Relaxed point defects in MgCd2Se2S (Cmc21)

Each is one defect in a periodic cell, named by the atoms that it adds and removes. Nearby atoms may have rearranged, and its site needn't be the most stable one. Unless it was free, the lattice is the bulk crystal's, which may come from another functional.

Se in place of one Mg atom (Cd16Mg7S8Se17, charge +1, atomic moments summing to 0.7 μB), relaxed in r2SCAN:
48
Lattice="0 -7.3224 6.8714 0 -7.3224 -6.8714 12.7319 0 0" pbc="T T T"
S 6.366 -9.858 -4.438
Se 2.042 -9.679 -4.322
Se 10.693 -9.683 -4.315
S 0.006 -6.175 -4.348
Se 4.326 -6.041 -4.315
Se 8.414 -6.042 -4.314
Cd 4.338 -8.579 -3.569
Cd 8.395 -8.581 -3.572
Cd 2.038 -4.934 -3.562
Cd 10.706 -4.942 -3.556
Mg 0.002 -8.403 -3.434
Mg 6.369 -4.767 -3.436
S 12.721 -1.241 -1.063
Se 2.135 -12.198 -0.971
Se 10.595 -12.211 -0.973
S 6.366 -12.109 -0.997
S 0.001 -8.433 -0.981
S 6.367 -4.794 -0.995
Se 4.327 -8.614 -0.91
Se 8.409 -8.624 -0.913
Se 2.056 -4.928 -0.897
Se 10.676 -4.935 -0.89
Se 4.335 -1.269 -0.922
Se 8.394 -1.274 -0.923
Se 12.72 -13.558 -0.524
Cd 4.391 -13.429 -0.069
Cd 8.329 -13.438 -0.065
Cd 2.045 -9.629 -0.082
Cd 10.694 -9.631 -0.079
Cd 4.331 -6.071 -0.146
Cd 8.4 -6.081 -0.15
Cd 2.139 -2.435 -0.075
Cd 10.585 -2.443 -0.068
Mg 6.365 -9.878 0.003
Mg 0.003 -6.181 -0.02
Mg 6.363 -2.564 -0.01
S 6.366 -9.863 2.441
S 0.003 -6.187 2.436
Se 2.069 -9.718 2.545
Se 10.666 -9.726 2.547
Se 8.39 -6.055 2.513
Se 4.342 -6.05 2.515
Cd 2.074 -4.909 3.192
Cd 10.659 -4.916 3.182
Cd 4.34 -8.575 3.286
Cd 8.396 -8.58 3.285
Mg -0.001 -8.455 3.312
Mg 6.367 -4.766 3.421

Se in place of one Mg atom (Cd16Mg7S8Se17, charge -1, atomic moments summing to 0.6 μB), loosely relaxed in r2SCAN:
48
Lattice="0 -7.3224 6.8714 0 -7.3224 -6.8714 12.7319 0 0" pbc="T T T"
S 6.345 -9.816 -4.422
S 12.693 -6.093 -4.405
Se 2.016 -9.614 -4.326
Se 4.298 -5.975 -4.341
Se 8.416 -5.974 -4.327
Se 10.649 -9.656 -4.24
Cd 4.3 -8.507 -3.575
Cd 1.953 -4.873 -3.596
Cd 10.74 -4.828 -3.562
Cd 8.37 -8.5 -3.543
Mg 12.703 -8.274 -3.459
Mg 6.356 -4.747 -3.444
S 12.622 -1.97 -1.157
Se 2.102 -12.121 -0.961
S 6.401 -12.116 -0.974
S 12.706 -8.423 -1.007
S 6.373 -4.755 -0.986
Se 10.813 -12.307 -0.879
Se 4.348 -8.606 -0.91
Se 8.401 -8.637 -0.883
Se 2.123 -5.018 -0.923
Se 10.584 -5 -0.896
Se 4.296 -1.234 -0.89
Se 8.358 -1.228 -0.893
Cd 4.289 -13.315 -0.136
Cd 8.515 -13.317 -0.122
Cd 10.71 -9.777 -0.135
Cd 2.023 -9.633 -0.105
Mg 12.714 -6.167 -0.093
Cd 4.378 -6.091 -0.112
Cd 8.353 -6.12 -0.09
Cd 2.141 -2.526 -0.06
Mg 6.363 -9.89 0.009
Mg 6.332 -2.513 -0.002
Cd 10.443 -2.536 0.039
S 12.72 -6.068 2.331
S 6.359 -9.824 2.46
Se 2.037 -9.619 2.542
Se 10.707 -9.6 2.516
Se 4.332 -6.003 2.543
Se 8.394 -6.01 2.563
Cd 8.427 -8.564 3.304
Cd 4.31 -8.543 3.312
Cd 2.036 -4.848 3.279
Cd 10.686 -4.893 3.373
Mg 0.031 -8.254 3.458
Mg 6.363 -4.729 3.454
Se 0.412 -7.015 5.915

Mg in place of one S atom (Cd16Mg9S7Se16, charge +4), relaxed in r2SCAN:
48
Lattice="0 -7.3224 6.8714 0 -7.3224 -6.8714 12.7319 0 0" pbc="T T T"
Se 4.351 -6.167 -4.392
Se 8.372 -6.167 -4.391
Se 2.074 -9.689 -4.251
Se 10.66 -9.69 -4.242
Cd 4.437 -8.671 -3.576
Cd 8.297 -8.669 -3.574
Mg 6.361 -4.889 -3.446
Cd 2.564 -4.829 -3.174
Cd 10.153 -4.829 -3.166
Mg 0.003 -9.061 -3.042
S 6.367 -12.153 -0.967
S 6.366 -4.751 -1.012
S 0.002 -1.3 -1.02
Se 4.567 -8.436 -0.947
Se 8.174 -8.438 -0.945
Se 4.26 -1.323 -0.913
Se 8.48 -1.323 -0.911
Se 1.976 -12.176 -0.758
Se 10.764 -12.182 -0.746
S 0.003 -8.669 -0.652
Se 1.994 -5.023 -0.689
Se 10.732 -5.021 -0.681
Cd 4.335 -13.449 -0.17
Cd 8.4 -13.45 -0.17
Cd 2.474 -9.567 -0.246
Cd 10.264 -9.574 -0.24
Cd 4.392 -5.957 -0.005
Cd 8.335 -5.96 0.003
Mg 6.369 -2.529 -0.048
Cd 2.049 -2.429 -0.042
Cd 10.69 -2.426 -0.032
Mg 6.369 -9.956 0.052
Mg 12.729 -6.333 0.266
Mg 0.007 -10.944 0.72
Se 1.976 -9.945 2.413
Se 10.757 -9.948 2.42
S 6.368 -2.673 2.389
S 6.37 -9.965 2.475
Se 4.324 -6.161 2.618
Se 8.41 -6.161 2.625
S 0 -6.28 2.807
Cd 4.365 -8.678 3.328
Cd 8.38 -8.681 3.33
Cd 2.19 -4.886 3.334
Cd 10.546 -4.888 3.341
Mg 0 -8.706 3.445
Mg 6.365 -4.854 3.47
Mg 0.003 -6.295 5.424

Mg in place of one S atom (Cd16Mg9S7Se16, charge -2), relaxed in r2SCAN:
48
Lattice="0 -7.3224 6.8714 0 -7.3224 -6.8714 12.7319 0 0" pbc="T T T"
Cd 0.61 -6.427 -4.642
S 6.414 -9.854 -4.351
Se 10.918 -9.551 -4.395
Cd 11.024 -5.092 -4.384
Se 8.435 -6.041 -4.34
Se 4.372 -6.004 -4.165
Se 2.269 -10.015 -4.138
Cd 8.546 -8.587 -3.63
Cd 4.351 -8.566 -3.444
Mg 6.448 -4.778 -3.36
Mg 0.412 -8.653 -3.122
Mg 2.218 -5.036 -2.977
Se 10.417 -12.117 -1.166
Se 10.734 -4.983 -1.13
Se 8.318 -8.536 -0.96
S 6.26 -12.065 -0.926
S 6.344 -4.762 -0.912
Se 1.92 -12.336 -0.812
Se 4.292 -8.569 -0.766
S 0.031 -8.5 -0.751
Se 8.322 -1.296 -0.846
Se 4.153 -1.269 -0.703
Se 2.13 -4.632 -0.527
Mg 12.33 -13.557 -0.309
Cd 8.503 -5.982 -0.2
Cd 10.677 -2.517 -0.237
Cd 8.311 -13.39 -0.112
Cd 10.571 -9.665 -0.142
Mg 0.098 -6.103 -0.113
Cd 4.252 -13.373 0.02
Cd 2.091 -9.838 0.021
Cd 4.258 -6.015 0.003
Mg 6.345 -9.83 0.072
Mg 6.25 -2.525 0.072
Cd 1.665 -1.076 0.56
S 0.005 -6.242 2.372
S 6.336 -9.867 2.527
Se 10.511 -9.748 2.477
Se 8.396 -6.007 2.48
Se 2.031 -9.967 2.677
Se 4.421 -6.225 2.666
Cd 10.715 -4.827 3.062
Mg 12.647 -8.557 3.183
Cd 8.362 -8.519 3.363
Cd 2.103 -5.196 3.404
Cd 4.231 -8.733 3.513
Mg 6.367 -4.774 3.49
S 12.465 -8.442 5.558

Mg in place of one S atom (Cd16Mg9S7Se16, charge +3, atomic moments summing to 0.3 μB), relaxed in r2SCAN:
48
Lattice="0 -7.3224 6.8714 0 -7.3224 -6.8714 12.7319 0 0" pbc="T T T"
Se 2.058 -9.658 -4.28
Se 10.673 -9.659 -4.275
Se 4.276 -6.077 -4.295
Se 8.461 -6.078 -4.3
Cd 4.413 -8.606 -3.582
Cd 8.318 -8.605 -3.584
Cd 2.039 -5.054 -3.364
Cd 10.698 -5.055 -3.361
Mg 6.37 -4.843 -3.403
Mg 0 -8.785 -3.16
S -0.001 -1.317 -1.053
S 6.369 -4.773 -0.969
S 6.366 -12.185 -0.941
Se 4.502 -8.515 -0.929
Se 8.234 -8.516 -0.93
Se 4.276 -1.308 -0.89
Se 8.455 -1.311 -0.892
S 0.001 -8.547 -0.753
Se 1.972 -12.202 -0.735
Se 10.767 -12.208 -0.727
Se 1.999 -5.031 -0.744
Se 10.731 -5.03 -0.74
Cd 2.321 -9.56 -0.241
Cd 10.413 -9.565 -0.242
Cd 8.403 -13.453 -0.07
Cd 4.329 -13.45 -0.066
Cd 4.368 -6.011 -0.053
Cd 2.056 -2.456 -0.084
Cd 10.674 -2.455 -0.08
Cd 8.365 -6.015 -0.047
Mg 6.365 -2.546 -0.011
Mg 6.367 -9.971 0.058
Mg -0.001 -6.27 0.257
Mg 0.002 -11.283 1.004
Se 1.998 -9.911 2.431
Se 10.735 -9.912 2.432
S 6.365 -2.636 2.432
S 6.367 -9.932 2.487
Se 4.313 -6.136 2.602
Se 8.423 -6.136 2.607
S 0.002 -6.243 2.81
Cd 4.346 -8.665 3.345
Cd 8.39 -8.667 3.343
Cd 2.186 -4.843 3.35
Mg 0 -8.679 3.399
Cd 10.552 -4.844 3.356
Mg 6.367 -4.845 3.483
Mg 0.004 -6.305 5.416

Mg in place of one S atom (Cd16Mg9S7Se16, charge -1, atomic moments summing to 0.4 μB), relaxed in r2SCAN:
48
Lattice="0 -7.3224 6.8714 0 -7.3224 -6.8714 12.7319 0 0" pbc="T T T"
Cd 1.833 -7.105 -5.224
S 6.333 -9.829 -4.357
Se 10.748 -9.544 -4.318
Se 8.536 -5.971 -4.251
Se 2.015 -9.837 -4.183
Se 4.313 -5.923 -4.165
Cd 11.317 -5.257 -3.822
Cd 8.403 -8.503 -3.553
Cd 4.292 -8.543 -3.475
Mg 1.664 -4.99 -3.397
Mg 6.479 -4.745 -3.374
Mg 0.033 -8.228 -3.308
Se 10.649 -4.906 -0.971
Se 1.978 -12.222 -0.854
Se 10.579 -12.164 -0.934
S 6.315 -12.067 -0.93
Se 8.342 -8.544 -0.875
S 12.662 -8.387 -0.88
S 6.334 -4.741 -0.923
Se 4.258 -8.568 -0.812
Se 1.986 -4.862 -0.844
Se 4.253 -1.227 -0.824
Se 8.325 -1.22 -0.847
Cd 1.963 -9.693 -0.053
Cd 4.268 -6.007 -0.104
Cd 8.427 -5.998 -0.092
Cd 10.599 -2.42 -0.132
Cd 1.913 -2.337 -0.06
Mg 12.553 -13.48 -0.045
Cd 4.302 -13.313 -0.009
Cd 8.368 -13.344 -0.009
Cd 10.604 -9.657 -0.007
Mg 12.647 -6.119 0.039
Mg 6.329 -9.822 0.054
Mg 6.306 -2.506 0.056
S 6.338 -9.838 2.502
S 12.667 -6.198 2.484
Se 1.949 -9.844 2.628
Se 10.587 -9.823 2.613
Se 4.331 -6.126 2.571
Se 8.394 -5.994 2.578
Cd 8.411 -8.55 3.349
Cd 10.668 -4.79 3.28
Cd 4.237 -8.672 3.376
Mg 12.602 -8.481 3.378
Cd 2.048 -5.067 3.377
Mg 6.326 -4.766 3.482
S 12.586 -8.419 5.826

Mg in place of one Se atom (Cd16Mg9S8Se15, charge +2), relaxed in r2SCAN:
48
Lattice="0 -7.3224 6.8714 0 -7.3224 -6.8714 12.7319 0 0" pbc="T T T"
Cd 1.908 -5.054 -4.585
S 6.29 -9.779 -4.397
S 12.58 -6.361 -4.443
Se 8.509 -6.17 -4.393
Se 2.041 -9.754 -4.304
Se 10.659 -9.809 -4.275
Se 4.344 -5.974 -4.2
Cd 8.402 -8.673 -3.501
Cd 10.672 -4.92 -3.532
Mg 6.631 -4.834 -3.511
Cd 4.252 -8.592 -3.393
Mg 12.704 -8.563 -3.377
Mg 4.031 -3.712 -2.389
S 6.156 -4.683 -1.088
S 6.308 -12.029 -0.956
Se 10.699 -12.354 -0.907
S 12.73 -8.523 -0.907
Se 10.602 -4.969 -0.864
S 0.175 -1.434 -0.874
Se 4.278 -1.332 -0.929
Se 8.455 -1.275 -0.906
Se 8.371 -8.612 -0.847
Se 4.229 -8.269 -0.753
Se 2.001 -12.287 -0.653
Cd 8.372 -13.367 -0.185
Cd 8.244 -6.056 -0.164
Cd 4.375 -13.404 -0.1
Cd 10.638 -9.836 -0.119
Cd 3.688 -5.587 -0.14
Cd 2.162 -3.049 -0.082
Cd 10.699 -2.421 -0.055
Mg 12.637 -13.8 -0.035
Mg 6.244 -9.754 0.025
Cd 2.122 -9.647 -0.035
Mg 6.408 -2.477 0.021
Mg 12.276 -6.481 0.253
S 6.277 -9.881 2.506
Se 10.69 -9.731 2.55
Se 8.276 -6.065 2.503
Se 4.199 -5.829 2.511
S 12.716 -6.316 2.61
Se 2.214 -9.797 2.751
Cd 8.398 -8.594 3.312
Cd 4.47 -8.236 3.269
Cd 10.579 -5.019 3.321
Cd 1.93 -4.889 3.503
Mg 6.317 -4.687 3.452
Mg 0.02 -8.593 3.579

Mg in place of one Se atom (Cd16Mg9S8Se15, charge +4), relaxed in r2SCAN:
48
Lattice="0 -7.3224 6.8714 0 -7.3224 -6.8714 12.7319 0 0" pbc="T T T"
Cd 1.932 -5.082 -4.597
S 12.588 -6.331 -4.48
S 6.33 -9.823 -4.374
Se 8.613 -6.244 -4.395
Se 10.687 -9.83 -4.255
Se 2.039 -9.663 -4.16
Se 4.365 -6.004 -4.213
Mg 6.725 -4.943 -3.59
Cd 10.705 -4.869 -3.575
Cd 8.438 -8.719 -3.483
Cd 4.349 -8.594 -3.423
Mg 12.643 -8.49 -3.33
Mg 4.331 -3.604 -2.728
S 6.115 -4.679 -1.171
Se 10.559 -12.252 -0.962
Se 4.24 -1.4 -0.95
S 12.604 -1.201 -0.957
S 6.341 -12.172 -0.924
S 12.699 -8.519 -0.883
Se 10.645 -4.912 -0.917
Se 8.351 -1.35 -0.918
Se 4.251 -8.693 -0.778
Se 8.272 -8.613 -0.841
Se 1.972 -12.328 -0.722
Cd 8.396 -13.488 -0.162
Cd 8.431 -6.094 -0.173
Mg 12.471 -13.59 -0.066
Cd 4.341 -13.409 -0.116
Cd 10.56 -9.773 -0.142
Cd 1.973 -9.734 0.044
Cd 10.566 -2.419 0.014
Mg 6.311 -9.967 0.1
Cd 4.797 -6.368 0.093
Mg 6.363 -2.533 0.085
Mg 12.202 -6.489 0.24
Cd 1.929 -1.829 0.204
Se 10.645 -9.704 2.511
Se 8.24 -6.106 2.459
Se 4.199 -5.721 2.529
S 6.187 -9.919 2.595
S 12.685 -6.293 2.564
Se 2.191 -9.817 2.811
Cd 4.35 -8.138 3.245
Cd 8.38 -8.609 3.329
Cd 10.533 -5.043 3.286
Cd 1.822 -4.861 3.432
Mg 12.693 -8.557 3.496
Mg 6.38 -4.7 3.514

Mg in place of one Se atom (Cd16Mg9S8Se15, charge -2), relaxed in r2SCAN:
48
Lattice="0 -7.3224 6.8714 0 -7.3224 -6.8714 12.7319 0 0" pbc="T T T"
S 12.663 -6.33 -4.539
S 6.391 -9.932 -4.369
Se 10.749 -9.754 -4.385
Se 8.441 -6.086 -4.337
Se 4.318 -6.06 -4.246
Se 2.195 -9.744 -4.02
Cd 8.467 -8.643 -3.59
Cd 10.759 -4.991 -3.575
Mg 0.052 -8.46 -3.419
Mg 6.387 -4.836 -3.388
Cd 4.461 -8.53 -3.332
Cd 1.966 -5.411 -2.799
Cd 0.709 -3.215 -1.186
Se 10.702 -12.15 -0.993
S 6.369 -4.832 -0.96
S 6.362 -12.111 -0.911
Se 8.402 -8.608 -0.918
S 0.086 -8.371 -0.949
Se 10.728 -4.955 -0.898
Se 8.301 -1.228 -0.891
Se 2.09 -12.306 -0.784
Se 4.374 -8.486 -0.688
Se 4.22 -1.429 -0.723
Mg 0.487 -5.948 -0.301
Cd 10.734 -9.63 -0.188
Cd 3.785 -5.769 -0.204
Cd 10.58 -2.356 -0.184
Mg 12.69 -13.522 -0.062
Cd 8.479 -13.321 -0.132
Cd 8.403 -6.058 -0.145
Cd 4.354 -13.511 -0.013
Cd 2.122 -9.732 -0.029
Mg 6.35 -2.618 0.023
Mg 6.364 -9.866 0.078
Mg 2.783 -3.237 0.529
S 0.192 -6.095 2.204
S 6.368 -9.909 2.521
Se 10.666 -9.762 2.458
Se 8.481 -6.071 2.542
Se 1.999 -9.919 2.651
Se 4.422 -6.225 2.688
Mg 0.012 -8.354 3.109
Cd 10.83 -5.003 3.199
Cd 8.424 -8.616 3.308
Cd 4.223 -8.726 3.451
Cd 2.206 -5.035 3.457
Mg 6.392 -4.862 3.507
S 12.271 -8.162 5.479

Mg in place of one Se atom (Cd16Mg9S8Se15, charge -4), relaxed in r2SCAN:
48
Lattice="0 -7.3224 6.8714 0 -7.3224 -6.8714 12.7319 0 0" pbc="T T T"
S 12.527 -6.372 -4.655
S 6.339 -9.829 -4.429
Se 10.686 -9.762 -4.404
Se 8.451 -6.057 -4.358
Se 2.066 -9.678 -4.32
Se 4.138 -5.808 -4.036
Cd 8.429 -8.621 -3.606
Mg 0.003 -8.457 -3.487
Cd 4.276 -8.425 -3.541
Cd 10.788 -4.952 -3.513
Mg 6.429 -4.767 -3.538
Cd 1.228 -4.765 -2.693
Mg 3.907 -4.485 -1.554
S 6.372 -4.608 -1.099
Se 10.715 -12.228 -1.001
S 12.629 -8.411 -1.047
Se 2.067 -12.223 -0.859
S 6.447 -12.123 -0.943
Se 4.43 -8.722 -0.916
Se 8.384 -8.582 -0.936
Se 8.512 -1.281 -0.887
Se 10.598 -5.001 -0.848
Se 4.276 -1.276 -0.769
Mg 0.253 -6.024 -0.262
Mg 0.014 -13.569 -0.15
Cd 8.502 -13.386 -0.157
Cd 10.662 -9.704 -0.17
Cd 2.033 -9.62 -0.169
Cd 1.844 -3.169 -0.19
Cd 10.869 -2.431 -0.217
Cd 8.267 -6.036 -0.125
Mg 6.41 -9.905 0.009
Mg 6.391 -2.434 -0.015
Cd 4.347 -13.391 0.092
Cd 3.004 -6.488 0.189
S 0.035 -6.143 2.298
S 6.385 -9.822 2.443
Se 2.049 -9.787 2.486
Se 10.694 -9.718 2.501
Se 8.346 -6.035 2.556
Se 4.349 -6.093 2.662
Cd 10.707 -4.985 3.195
Cd 8.431 -8.58 3.316
Mg 0.072 -8.393 3.281
Cd 2.078 -4.879 3.356
Cd 4.243 -8.615 3.456
Mg 6.319 -4.734 3.489
S 0.049 -8.422 5.705

Mg in place of one Se atom (Cd16Mg9S8Se15, charge +3, atomic moments summing to 0.4 μB), relaxed in r2SCAN:
48
Lattice="0 -7.3224 6.8714 0 -7.3224 -6.8714 12.7319 0 0" pbc="T T T"
Cd 1.952 -5.091 -4.503
S 6.317 -9.821 -4.38
S 12.595 -6.336 -4.449
Se 8.578 -6.226 -4.397
Se 10.668 -9.827 -4.253
Se 2.031 -9.723 -4.208
Se 4.384 -6.027 -4.217
Mg 6.692 -4.917 -3.553
Cd 8.417 -8.706 -3.47
Cd 10.689 -4.895 -3.543
Cd 4.31 -8.621 -3.402
Mg 12.661 -8.519 -3.35
Mg 4.211 -3.672 -2.492
S 6.256 -4.702 -1.116
Se 4.309 -1.361 -0.976
Se 10.632 -12.288 -0.929
S 6.336 -12.095 -0.948
S 12.717 -8.528 -0.896
Se 10.645 -4.942 -0.884
Se 8.399 -1.303 -0.912
S 12.695 -1.267 -0.936
Se 8.325 -8.618 -0.828
Se 4.247 -8.498 -0.757
Se 2.001 -12.323 -0.686
Cd 8.39 -13.421 -0.172
Cd 8.352 -6.076 -0.155
Cd 4.123 -5.9 -0.203
Cd 4.377 -13.393 -0.1
Cd 10.596 -9.795 -0.127
Mg 12.555 -13.654 -0.037
Cd 2.044 -9.712 0.002
Cd 10.605 -2.431 -0.003
Mg 6.281 -9.865 0.081
Mg 6.418 -2.525 0.07
Cd 2.038 -2.181 0.083
Mg 12.275 -6.479 0.234
Se 10.634 -9.724 2.534
Se 8.266 -6.109 2.496
Se 4.197 -5.778 2.468
S 6.18 -9.939 2.579
S 12.7 -6.298 2.578
Se 2.166 -9.814 2.777
Cd 4.35 -8.205 3.159
Cd 8.345 -8.627 3.322
Cd 10.552 -5.044 3.31
Mg 12.688 -8.567 3.508
Cd 1.898 -4.914 3.475
Mg 6.346 -4.722 3.471

Mg in place of one Se atom (Cd16Mg9S8Se15, charge -1, atomic moments summing to 0.4 μB), relaxed in r2SCAN:
48
Lattice="0 -7.3224 6.8714 0 -7.3224 -6.8714 12.7319 0 0" pbc="T T T"
S 6.408 -9.934 -4.395
S 0.114 -6.219 -4.359
Se 2.135 -9.809 -4.298
Se 10.731 -9.7 -4.304
Se 4.357 -6.108 -4.267
Se 8.479 -6.071 -4.333
Cd 4.375 -8.644 -3.473
Cd 8.422 -8.606 -3.537
Cd 10.774 -4.985 -3.546
Mg 0.098 -8.461 -3.446
Mg 6.415 -4.834 -3.396
Cd 2.183 -5.051 -2.953
Cd 0.487 -3.357 -1.325
S 0.147 -8.31 -0.975
S 6.37 -4.842 -0.966
S 6.335 -12.16 -0.934
Se 10.765 -12.158 -0.879
Se 8.433 -8.639 -0.873
Se 10.645 -4.942 -0.851
Se 8.282 -1.208 -0.898
Se 2.108 -12.292 -0.797
Se 4.377 -8.557 -0.823
Se 4.179 -1.501 -0.781
Cd 3.873 -5.907 -0.358
Cd 8.481 -13.303 -0.132
Cd 10.799 -9.601 -0.148
Cd 8.342 -6.107 -0.075
Mg 0.256 -5.972 -0.108
Cd 10.502 -2.333 -0.078
Cd 4.331 -13.563 -0.037
Mg 6.367 -9.906 0.044
Cd 2.135 -9.723 -0.036
Mg 6.348 -2.618 0.006
Mg 0.037 -13.51 0.077
Mg 2.738 -3.423 0.257
S 0.114 -6.089 2.345
S 6.374 -9.911 2.492
Se 10.712 -9.743 2.515
Se 2.02 -9.8 2.621
Se 4.393 -6.172 2.551
Se 8.482 -6.068 2.592
Cd 8.431 -8.627 3.304
Mg 12.722 -8.318 3.276
Cd 10.778 -4.934 3.319
Cd 4.291 -8.659 3.407
Cd 2.2 -5.013 3.448
Mg 6.371 -4.862 3.479
S 12.36 -8.231 5.691

Cd in place of one S atom (Cd17Mg8S7Se16, charge +4), relaxed in r2SCAN:
48
Lattice="0 -7.3224 6.8714 0 -7.3224 -6.8714 12.7319 0 0" pbc="T T T"
Se 4.356 -6.179 -4.378
Se 8.388 -6.176 -4.378
Se 2.075 -9.679 -4.271
Se 10.651 -9.684 -4.254
Cd 4.427 -8.678 -3.544
Cd 8.296 -8.672 -3.543
Mg 6.37 -4.911 -3.437
Cd 2.59 -4.809 -3.165
Mg 0 -8.997 -3.101
Cd 10.147 -4.811 -3.147
S 6.373 -12.157 -0.961
S 6.37 -4.766 -1.005
S 12.727 -1.283 -1.028
Se 4.528 -8.477 -0.917
Se 8.21 -8.479 -0.915
Se 4.272 -1.327 -0.901
Se 8.455 -1.33 -0.902
Se 2.025 -12.201 -0.817
Se 10.729 -12.207 -0.792
S 0.001 -8.556 -0.739
Se 2.022 -4.996 -0.682
Se 10.71 -4.992 -0.666
Cd 2.369 -9.549 -0.254
Cd 4.355 -13.458 -0.154
Cd 8.385 -13.465 -0.153
Cd 10.368 -9.55 -0.247
Cd 2.042 -2.404 -0.057
Cd 4.401 -5.989 -0.013
Cd 8.332 -5.992 0.002
Mg 6.364 -2.551 -0.024
Cd 10.681 -2.398 -0.039
Mg 6.367 -9.963 0.06
Mg 0.001 -6.279 0.231
Cd 0.007 -11.167 0.847
Se 1.99 -9.923 2.438
Se 10.713 -9.917 2.449
S 6.364 -2.667 2.411
S 6.365 -9.985 2.483
Se 4.334 -6.156 2.614
Se 8.403 -6.161 2.626
S 0.002 -6.281 2.775
Cd 8.342 -8.67 3.345
Cd 2.181 -4.883 3.268
Cd 10.556 -4.889 3.283
Cd 4.41 -8.655 3.353
Mg 12.72 -8.704 3.434
Mg 6.367 -4.847 3.48
Mg 0.013 -6.282 5.395

Cd in place of one S atom (Cd17Mg8S7Se16, charge -2), relaxed in r2SCAN:
48
Lattice="0 -7.3224 6.8714 0 -7.3224 -6.8714 12.7319 0 0" pbc="T T T"
Cd 0.245 -5.931 -5.145
S 6.35 -9.911 -4.417
Se 8.323 -6.054 -4.375
Se 10.804 -9.477 -4.275
Se 1.908 -9.443 -4.271
Se 4.402 -6.006 -4.339
Cd 8.403 -8.568 -3.598
Cd 4.315 -8.53 -3.609
Mg 6.382 -4.741 -3.469
Cd 10.848 -5.661 -3.349
Mg 12.725 -7.944 -3.102
Cd 1.947 -5.719 -2.999
Se 10.527 -12.156 -1.179
Se 2.18 -12.127 -1.248
S 6.344 -12.068 -0.981
S 6.379 -4.747 -1.006
Mg 12.722 -13.442 -0.934
Se 4.305 -8.575 -0.91
Se 8.405 -8.577 -0.909
Se 8.389 -1.256 -0.906
Se 4.332 -1.219 -0.891
S 12.715 -8.435 -0.695
Se 10.683 -4.847 -0.663
Se 2.104 -4.792 -0.413
Cd 8.406 -13.357 -0.134
Cd 4.256 -13.313 -0.101
Cd 4.403 -6.071 -0.071
Cd 8.409 -6.047 -0.118
Cd 2.066 -9.777 -0.01
Mg 6.357 -9.831 -0.006
Cd 10.64 -9.778 -0.006
Mg 6.354 -2.523 0.007
Cd 10.692 -2.274 -0.049
Cd 2.006 -2.149 -0.044
Mg 12.725 -6.151 0.186
S 6.364 -9.82 2.444
Se 8.38 -6.113 2.536
Se 2.055 -10.046 2.61
Se 10.648 -10.045 2.608
S 12.714 -6.235 2.65
Se 4.369 -6.145 2.575
Cd 2.127 -4.741 2.941
Cd 10.605 -4.749 3.016
Mg 12.72 -8.671 3.219
Cd 4.199 -8.704 3.302
Cd 8.519 -8.674 3.285
Mg 6.365 -4.824 3.457
S 12.697 -8.529 5.654

Cd in place of one S atom (Cd17Mg8S7Se16, charge +1, atomic moments summing to 0.5 μB), relaxed in r2SCAN:
48
Lattice="0 -7.3224 6.8714 0 -7.3224 -6.8714 12.7319 0 0" pbc="T T T"
Cd 0.096 -5.71 -5.319
S 6.317 -9.908 -4.393
Se 10.646 -9.63 -4.278
Se 1.889 -9.484 -4.328
Se 4.395 -6.071 -4.315
Se 8.369 -6.075 -4.296
Cd 4.292 -8.602 -3.555
Cd 8.307 -8.583 -3.518
Cd 2.176 -4.917 -3.53
Mg 6.393 -4.749 -3.394
Mg 12.552 -8.262 -3.282
Cd 10.777 -5.375 -3.338
S 12.704 -1.214 -1.066
S 6.401 -12.117 -0.955
S 6.384 -4.793 -0.953
Se 2.111 -12.209 -0.924
Se 4.34 -8.598 -0.9
Se 8.408 -8.615 -0.854
Se 2.012 -4.941 -0.862
Se 4.321 -1.282 -0.874
Se 8.384 -1.281 -0.874
Se 10.776 -12.292 -0.763
S 12.704 -8.385 -0.849
Se 10.691 -4.938 -0.697
Cd 4.329 -6.061 -0.151
Cd 4.374 -13.406 -0.098
Cd 8.415 -13.418 -0.066
Cd 2.062 -9.656 -0.132
Cd 2.046 -2.375 -0.124
Cd 10.634 -2.368 -0.08
Mg 6.365 -9.884 0.037
Cd 10.66 -9.704 -0.026
Cd 8.392 -6.087 -0.048
Mg 6.358 -2.567 0.035
Mg 0.002 -6.17 0.192
S 6.353 -9.848 2.479
Se 2.098 -9.717 2.522
Se 4.325 -6.031 2.516
Se 10.652 -10.024 2.608
Se 8.413 -6.126 2.618
S 0.011 -6.212 2.733
Cd 2.203 -4.686 3.25
Cd 8.465 -8.693 3.339
Mg 12.664 -8.697 3.348
Cd 4.338 -8.549 3.344
Cd 10.558 -4.817 3.339
Mg 6.375 -4.812 3.472
Mg 0.082 -6.213 5.281

Cd in place of one S atom (Cd17Mg8S7Se16, charge +3, atomic moments summing to 0.5 μB), relaxed in r2SCAN:
48
Lattice="0 -7.3224 6.8714 0 -7.3224 -6.8714 12.7319 0 0" pbc="T T T"
Se 2.076 -9.675 -4.309
Se 10.654 -9.676 -4.299
Se 4.334 -6.124 -4.34
Se 8.395 -6.127 -4.346
Cd 4.403 -8.632 -3.52
Cd 8.325 -8.632 -3.519
Mg 6.366 -4.84 -3.413
Cd 2.336 -4.868 -3.313
Cd 10.373 -4.864 -3.293
Mg 0.002 -8.892 -3.192
S -0.001 -1.285 -1.055
S 6.368 -12.148 -0.959
S 6.369 -4.789 -0.98
Se 4.414 -8.567 -0.886
Se 8.321 -8.567 -0.886
S 0 -8.42 -0.853
Se 4.308 -1.303 -0.888
Se 8.425 -1.306 -0.892
Se 2.009 -12.224 -0.782
Se 10.735 -12.231 -0.771
Se 2.028 -4.984 -0.75
Se 10.703 -4.981 -0.736
Cd 2.169 -9.599 -0.207
Cd 10.564 -9.604 -0.211
Cd 4.347 -13.437 -0.123
Cd 8.389 -13.438 -0.13
Cd 4.375 -6.054 -0.073
Cd 8.357 -6.056 -0.063
Cd 2.071 -2.407 -0.107
Cd 10.661 -2.401 -0.096
Mg 6.367 -9.938 0.049
Mg 6.365 -2.565 0.004
Mg 0.002 -6.208 0.209
Cd 0.004 -11.904 1.374
S 6.365 -2.612 2.443
S 6.37 -9.934 2.48
Se 2.061 -9.808 2.468
Se 10.682 -9.819 2.467
Se 4.341 -6.12 2.58
Se 8.396 -6.12 2.588
S 0.003 -6.235 2.765
Cd 4.382 -8.632 3.35
Cd 8.362 -8.635 3.345
Cd 2.199 -4.864 3.31
Cd 10.542 -4.866 3.318
Mg 0.002 -8.669 3.393
Mg 6.366 -4.816 3.475
Mg 0.007 -6.277 5.385
